Relaxed structures: F-43m AlAs(111)B on R3m InSe(0001)

4 cells of AlAs(111)B on 4 of InSe(0001), with [01-1] along [1-210]; the film is strained by +0.4% and +0.4% in the plane and −0.1% along its normal. The learned potential PET-MAD placed the film on the substrate, for up to three pairs of terminations. DFT then relaxed up to 6 Å on each side of the interface, with the rest of the substrate held and the rest of the film rigid, and the same atoms of each slab alone.

The interface (28 Al, 28 As, 24 In and 24 Se atoms), relaxed in r2SCAN+rVV10:
104
Lattice="8.044 0 0 -4.022 6.9663 0 0 0 60.48" pbc="T T F"
Se 0.005 0.006 7.624
Se 4.027 0.006 7.624
Se -2.006 3.489 7.624
Se 2.016 3.489 7.624
In 0.005 2.328 8.897
In 4.027 2.328 8.897
In -2.006 5.812 8.897
In 2.016 5.812 8.897
In 0 2.322 11.693
In 4.022 2.322 11.693
In -2.011 5.805 11.693
In 2.011 5.805 11.693
Se 0 0 12.963
Se 4.022 0 12.963
Se -2.011 3.483 12.963
Se 2.011 3.483 12.963
Se 0 2.322 16.067
Se 4.022 2.322 16.067
Se -2.011 5.805 16.067
Se 2.011 5.805 16.067
In 2.011 1.161 17.337
In 6.033 1.161 17.337
In 0 4.644 17.337
In 4.022 4.644 17.337
In 2.011 1.161 20.125
In 6.033 1.161 20.125
In 0 4.644 20.125
In 4.022 4.644 20.125
Se 0 2.322 21.395
Se 4.022 2.322 21.395
Se -2.011 5.805 21.395
Se 2.011 5.805 21.395
Se 2.011 1.161 24.5
Se 6.033 1.161 24.5
Se 0 4.644 24.5
Se 4.022 4.644 24.5
In -2.012 3.494 25.759
In 2.01 3.484 25.789
In -4.014 6.962 25.759
In -0.01 6.962 25.759
In -2.003 3.627 28.547
In -3.88 6.884 28.545
In -0.122 6.886 28.547
In 2.021 3.476 28.587
Se 6.045 1.153 29.574
Se 2.02 1.166 29.9
Se 0.019 4.632 29.896
Se 4.022 4.633 29.9
Al 6.045 1.152 32.065
As -2.016 5.806 32.94
As -0.092 2.271 33.103
As 4.122 2.262 33.088
As 2.007 5.908 33.103
Al 2.015 3.479 33.713
Al -2.015 3.616 34.022
Al -3.911 6.9 34.029
Al -0.119 6.9 34.023
As 1.996 3.49 36.25
As 4.001 0.005 36.453
As 8.032 0.005 36.457
As 6.016 3.495 36.452
Al 1.993 1.169 37.212
Al 6.015 1.169 37.212
Al -0.018 4.652 37.212
Al 4.004 4.652 37.212
As 1.993 1.169 39.667
As 6.015 1.169 39.667
As -0.018 4.652 39.667
As 4.004 4.652 39.667
Al -0.018 2.33 40.479
Al 4.004 2.33 40.479
Al -2.029 5.814 40.479
Al 1.993 5.814 40.479
As -0.018 2.33 42.934
As 4.004 2.33 42.934
As -2.029 5.814 42.934
As 1.993 5.814 42.934
Al 4.004 0.008 43.747
Al 8.026 0.008 43.747
Al 1.993 3.491 43.747
Al 6.015 3.491 43.747
As 4.004 0.008 46.202
As 8.026 0.008 46.202
As 1.993 3.491 46.202
As 6.015 3.491 46.202
Al 1.993 1.169 47.015
Al 6.015 1.169 47.015
Al -0.018 4.652 47.015
Al 4.004 4.652 47.015
As 1.997 1.172 49.463
As 6.02 1.186 49.461
As -0.025 4.649 49.462
As 4.02 4.648 49.462
Al 1.998 5.818 50.214
Al -0.014 2.335 50.335
Al 4.01 2.333 50.333
Al -2.025 5.814 50.335
As 1.997 5.813 52.72
Al 0.137 0.094 52.835
Al 3.858 0.095 52.831
As -0.229 2.455 52.802
As 4.227 2.455 52.8
Al 1.999 3.317 52.83
As -2.024 5.563 52.802

The strained slab of F-43m AlAs(111)B alone (28 Al and 28 As atoms), relaxed in r2SCAN+rVV10:
56
Lattice="8.044 0 0 -4.022 6.9663 0 0 0 34.56" pbc="T T F"
Al 6.05 1.152 6.948
As -2.003 5.799 7.678
As -0.079 2.267 7.916
As 4.127 2.26 7.91
As 2.019 5.901 7.914
Al 2.023 3.477 8.471
Al -2.002 3.645 8.804
Al -3.868 6.877 8.806
Al -0.137 6.876 8.803
As 2.018 3.477 11.018
As -2.006 3.482 11.23
As -4.013 6.96 11.234
As 0.003 6.96 11.23
Al 2.016 1.157 11.987
Al 6.038 1.157 11.987
Al 0.004 4.64 11.987
Al 4.027 4.64 11.987
As 2.016 1.157 14.442
As 6.038 1.157 14.442
As 0.004 4.64 14.442
As 4.027 4.64 14.442
Al 0.004 2.318 15.254
Al 4.027 2.318 15.254
Al -2.006 5.801 15.254
Al 2.016 5.801 15.254
As 0.004 2.318 17.71
As 4.027 2.318 17.71
As -2.006 5.801 17.71
As 2.016 5.801 17.71
Al -2.006 3.479 18.522
Al 2.016 3.479 18.522
Al -4.018 6.962 18.522
Al 0.004 6.962 18.522
As -2.006 3.479 20.977
As 2.016 3.479 20.977
As -4.018 6.962 20.977
As 0.004 6.962 20.977
Al 2.016 1.157 21.79
Al 6.038 1.157 21.79
Al 0.004 4.64 21.79
Al 4.027 4.64 21.79
As 2.019 1.159 24.238
As 6.043 1.174 24.236
As -0.003 4.636 24.237
As 4.042 4.635 24.237
Al 2.02 5.805 24.989
Al 0.008 2.322 25.11
Al 4.033 2.321 25.108
Al -2.002 5.802 25.11
As 2.02 5.8 27.495
Al 0.16 0.081 27.61
Al 3.88 0.082 27.606
As -0.207 2.442 27.577
As 4.25 2.443 27.576
Al 2.022 3.304 27.606
As -2.002 5.55 27.577

The interface (28 Al, 28 As, 24 In and 24 Se atoms), relaxed in r2SCAN+rVV10:
104
Lattice="8.044 0 0 -4.022 6.9663 0 0 0 61.44" pbc="T T F"
Se 0.005 0.006 6.924
Se 4.027 0.006 6.924
Se -2.006 3.489 6.924
Se 2.016 3.489 6.924
In 0.005 2.328 8.197
In 4.027 2.328 8.197
In -2.006 5.812 8.197
In 2.016 5.812 8.197
In 0 2.322 10.992
In 4.022 2.322 10.992
In -2.011 5.805 10.992
In 2.011 5.805 10.992
Se 0 0 12.263
Se 4.022 0 12.263
Se -2.011 3.483 12.263
Se 2.011 3.483 12.263
Se 0 2.322 15.367
Se 4.022 2.322 15.367
Se -2.011 5.805 15.367
Se 2.011 5.805 15.367
In 2.011 1.161 16.637
In 6.033 1.161 16.637
In 0 4.644 16.637
In 4.022 4.644 16.637
In 2.011 1.161 19.425
In 6.033 1.161 19.425
In 0 4.644 19.425
In 4.022 4.644 19.425
Se 0 2.322 20.695
Se 4.022 2.322 20.695
Se -2.011 5.805 20.695
Se 2.011 5.805 20.695
Se 2.011 1.161 23.8
Se 6.033 1.161 23.8
Se 0 4.644 23.8
Se 4.022 4.644 23.8
In 4.02 0.001 25.063
In 8.042 0 25.063
In 2.01 3.484 25.063
In 6.031 3.484 25.072
In 2.004 3.469 27.844
In -0.013 6.962 27.844
In 4.02 6.962 27.845
In 6.025 3.478 27.868
Se 6.027 1.142 29.115
Se 2.004 1.152 29.11
Se 0.006 4.643 29.117
Se 4.003 4.643 29.118
As -0.097 2.34 32.101
As 4.039 2.334 32.102
As -2.046 5.727 32.102
Al 5.99 3.469 33.146
Al 0.444 0.263 33.177
Al 3.493 0.266 33.181
Al 1.972 2.908 33.178
As 1.966 3.509 35.555
As 5.987 3.469 35.593
As -0.01 6.931 35.557
As 3.942 6.932 35.554
Al 1.964 1.147 36.359
Al 5.987 1.168 36.377
Al -0.065 4.619 36.377
Al 3.993 4.62 36.378
As 1.958 1.151 38.83
As 5.98 1.151 38.83
As -0.053 4.634 38.83
As 3.969 4.634 38.83
Al -0.053 2.312 39.643
Al 3.969 2.312 39.643
Al -2.064 5.795 39.643
Al 1.958 5.795 39.643
As -0.053 2.312 42.098
As 3.969 2.312 42.098
As -2.064 5.795 42.098
As 1.958 5.795 42.098
Al 1.958 3.473 42.91
Al 5.98 3.473 42.91
Al -0.053 6.956 42.91
Al 3.969 6.956 42.91
As 1.958 3.473 45.366
As 5.98 3.473 45.366
As -0.053 6.956 45.366
As 3.969 6.956 45.366
Al 1.958 1.151 46.178
Al 5.98 1.151 46.178
Al -0.053 4.634 46.178
Al 3.969 4.634 46.178
As 1.958 1.151 48.634
As 5.98 1.151 48.634
As -0.053 4.634 48.634
As 3.969 4.634 48.634
Al -2.066 5.788 49.29
Al -0.053 2.325 49.37
Al 3.975 2.333 49.37
Al 1.962 5.783 49.667
As -2.07 5.874 51.702
As 3.954 2.346 51.793
As 0.046 2.354 51.762
Al -1.996 3.552 51.797
As 1.911 5.772 52.431
Al 0.039 0.068 52.755
Al 3.598 0.165 52.873
Al 1.981 3.207 52.981
As 1.602 0.996 54.525

The strained slab of F-43m AlAs(111)B alone (28 Al and 28 As atoms), relaxed in r2SCAN+rVV10:
56
Lattice="8.044 0 0 -4.022 6.9663 0 0 0 35.84" pbc="T T F"
As -0.102 2.333 6.711
As 4.038 2.325 6.714
As -2.047 5.717 6.713
Al 0.431 0.247 7.78
Al 3.505 0.25 7.785
Al 1.97 2.914 7.782
Al 5.987 3.46 7.772
As 1.965 3.501 10.165
As 5.987 3.461 10.214
As -0.011 6.924 10.167
As 3.942 6.925 10.164
Al 1.964 1.14 10.975
Al 5.987 1.161 10.995
Al -0.065 4.612 10.995
Al 3.993 4.613 10.995
As 1.964 1.138 13.448
As 5.986 1.138 13.448
As -0.047 4.621 13.448
As 3.975 4.621 13.448
Al -0.047 2.299 14.261
Al 3.975 2.299 14.261
Al -2.058 5.782 14.261
Al 1.964 5.782 14.261
As -0.047 2.299 16.716
As 3.975 2.299 16.716
As -2.058 5.782 16.716
As 1.964 5.782 16.716
Al 1.964 3.46 17.529
Al 5.986 3.46 17.529
Al -0.047 6.943 17.529
Al 3.975 6.943 17.529
As 1.964 3.46 19.984
As 5.986 3.46 19.984
As -0.047 6.943 19.984
As 3.975 6.943 19.984
Al 1.964 1.138 20.796
Al 5.986 1.138 20.796
Al -0.047 4.621 20.796
Al 3.975 4.621 20.796
As 1.964 1.138 23.252
As 5.986 1.138 23.252
As -0.047 4.621 23.252
As 3.975 4.621 23.252
Al -2.06 5.775 23.908
Al -0.047 2.312 23.988
Al 3.981 2.32 23.988
Al 1.968 5.77 24.285
As -2.065 5.861 26.32
As 0.052 2.341 26.38
As 3.96 2.333 26.411
Al -1.99 3.539 26.416
As 1.917 5.76 27.049
Al 0.045 0.055 27.373
Al 3.604 0.153 27.491
Al 1.986 3.195 27.599
As 1.608 0.983 29.143
